Relaxed crystal structures

Li3AsSe4 (I-42m), relaxed in r2SCAN:
{"group": "I-42m", "cell": {"a": 5.961, "c": 10.762}, "sites": [["Li", "2a", 0, 0, 0], ["Li", "4d", 0, 0.5, 0.25], ["As", "2b", 0, 0, 0.5], ["Se", "8i", 0.2256, 0.2256, 0.3744]]}

NaLi2TaS4 (I-42m), relaxed in r2SCAN:
{"group": "I-42m", "cell": {"a": 6.099, "c": 10.037}, "sites": [["Na", "2a", 0, 0, 0], ["Li", "4d", 0, 0.5, 0.25], ["Ta", "2b", 0, 0, 0.5], ["S", "8i", 0.2156, 0.2156, 0.3691]]}

NaLi2NbS4 (I-42m), relaxed in r2SCAN:
{"group": "I-42m", "cell": {"a": 6.102, "c": 10.038}, "sites": [["Na", "2a", 0, 0, 0], ["Li", "4d", 0, 0.5, 0.25], ["Nb", "2b", 0, 0, 0.5], ["S", "8i", 0.2159, 0.2159, 0.3687]]}

NaLi2TaSe4 (I-42m), relaxed in r2SCAN:
{"group": "I-42m", "cell": {"a": 6.377, "c": 10.608}, "sites": [["Na", "2a", 0, 0, 0], ["Li", "4d", 0, 0.5, 0.25], ["Ta", "2b", 0, 0, 0.5], ["Se", "8i", 0.217, 0.217, 0.3691]]}

Li3TaS4 (I-42m), relaxed in r2SCAN:
{"group": "I-42m", "cell": {"a": 5.633, "c": 10.957}, "sites": [["Li", "2a", 0, 0, 0], ["Li", "4d", 0, 0.5, 0.25], ["Ta", "2b", 0, 0, 0.5], ["S", "8i", 0.2338, 0.2338, 0.3802]]}

Na5Li4Ta3S12 (I-42m), relaxed in r2SCAN:
{"group": "I-42m", "cell": {"a": 6.15, "c": 31.545}, "sites": [["Na", "2a", 0, 0, 0], ["Na", "4e", 0, 0, 0.3487], ["Ta", "2b", 0, 0, 0.5], ["Ta", "4e", 0, 0, 0.1567], ["Na", "4d", 0, 0.5, 0.25], ["Li", "8h", 0, 0.5, 0.0782], ["S", "8i", 0.2145, 0.2145, 0.4586], ["S", "8i", 0.2125, 0.2125, 0.1144], ["S", "8i", 0.2166, 0.2166, 0.8029]]}

Na5Li4Ta3S12 (Pmn21), relaxed in r2SCAN:
{"group": "Pmn2_1", "cell": {"a": 8.717, "b": 21.343, "c": 6.393}, "sites": [["Ta", "2a", 0, 0.2572, 0], ["Ta", "2a", 0, 0.6205, 0.0251], ["Ta", "2a", 0, 0.9414, -0.0016], ["Na", "2a", 0, 0.0575, 0.4706], ["Na", "2a", 0, 0.3679, 0.4728], ["Na", "2a", 0, 0.7449, 0.4839], ["Li", "4b", 0.2457, 0.1012, 0.9864], ["Na", "4b", 0.2423, 0.4408, 0.9809], ["Li", "4b", 0.2421, 0.784, 0.9887], ["S", "4b", 0.2141, 0.2103, 0.8699], ["S", "4b", 0.2175, 0.5692, 0.9219], ["S", "4b", 0.2137, 0.8939, 0.8704], ["S", "2a", 0, 0.3612, 0.9213], ["S", "2a", 0, 0.7234, 0.9212], ["S", "2a", 0, 0.0456, 0.9155], ["S", "2a", 0, 0.2443, 0.3534], ["S", "2a", 0, 0.6206, 0.378], ["S", "2a", 0, 0.9311, 0.3526]]}

Na5Li4Ta3S12 (P2/c), relaxed in r2SCAN:
{"group": "P2/c", "cell": {"a": 6.805, "b": 7.492, "c": 18.977, "beta": 108.38}, "sites": [["Ta", "2e", 0, 0.8409, 0.25], ["Ta", "4g", 0.0032, 0.1611, 0.0835], ["Li", "2e", 0, 0.3689, 0.25], ["Li", "4g", -0.0019, 0.6276, 0.0833], ["Na", "2f", 0.5, 0.1283, 0.25], ["Na", "4g", 0.5, 0.874, 0.083], ["Li", "2f", 0.5, 0.6691, 0.25], ["Na", "4g", 0.5015, 0.3725, 0.0852], ["S", "4g", 0.2062, 0.1105, -0.0004], ["S", "4g", 0.2037, 0.1068, 0.3329], ["S", "4g", 0.2066, 0.1122, 0.666], ["S", "4g", 0.2237, 0.3658, 0.1602], ["S", "4g", 0.2244, 0.3645, 0.4922], ["S", "4g", 0.2377, 0.364, 0.8211]]}

Na5Li4Ta3S12 (I-42m), relaxed in HSE06:
{"group": "I-42m", "cell": {"a": 6.155, "c": 31.722}, "sites": [["Na", "2a", 0, 0, 0], ["Na", "4e", 0, 0, 0.3488], ["Ta", "2b", 0, 0, 0.5], ["Ta", "4e", 0, 0, 0.1565], ["Na", "4d", 0, 0.5, 0.25], ["Li", "8h", 0, 0.5, 0.0781], ["S", "8i", 0.2137, 0.2137, 0.4588], ["S", "8i", 0.212, 0.212, 0.1144], ["S", "8i", 0.2154, 0.2154, 0.8032]]}

Na5Li4Ta3S12 (P2/c), relaxed in HSE06:
{"group": "P2/c", "cell": {"a": 6.835, "b": 7.497, "c": 18.957, "beta": 108.4}, "sites": [["Ta", "2e", 0, 0.8407, 0.25], ["Ta", "4g", 0.003, 0.1612, 0.0834], ["Li", "2e", 0, 0.3674, 0.25], ["Li", "4g", -0.0009, 0.6277, 0.0829], ["Na", "2f", 0.5, 0.1296, 0.25], ["Na", "4g", 0.5, 0.8744, 0.0829], ["Li", "2f", 0.5, 0.6795, 0.25], ["Na", "4g", 0.5019, 0.3718, 0.0855], ["S", "4g", 0.2038, 0.1097, -0.0006], ["S", "4g", 0.2015, 0.1055, 0.3328], ["S", "4g", 0.2045, 0.111, 0.6658], ["S", "4g", 0.2223, 0.3651, 0.1596], ["S", "4g", 0.224, 0.364, 0.4918], ["S", "4g", 0.2383, 0.3631, 0.8199]]}
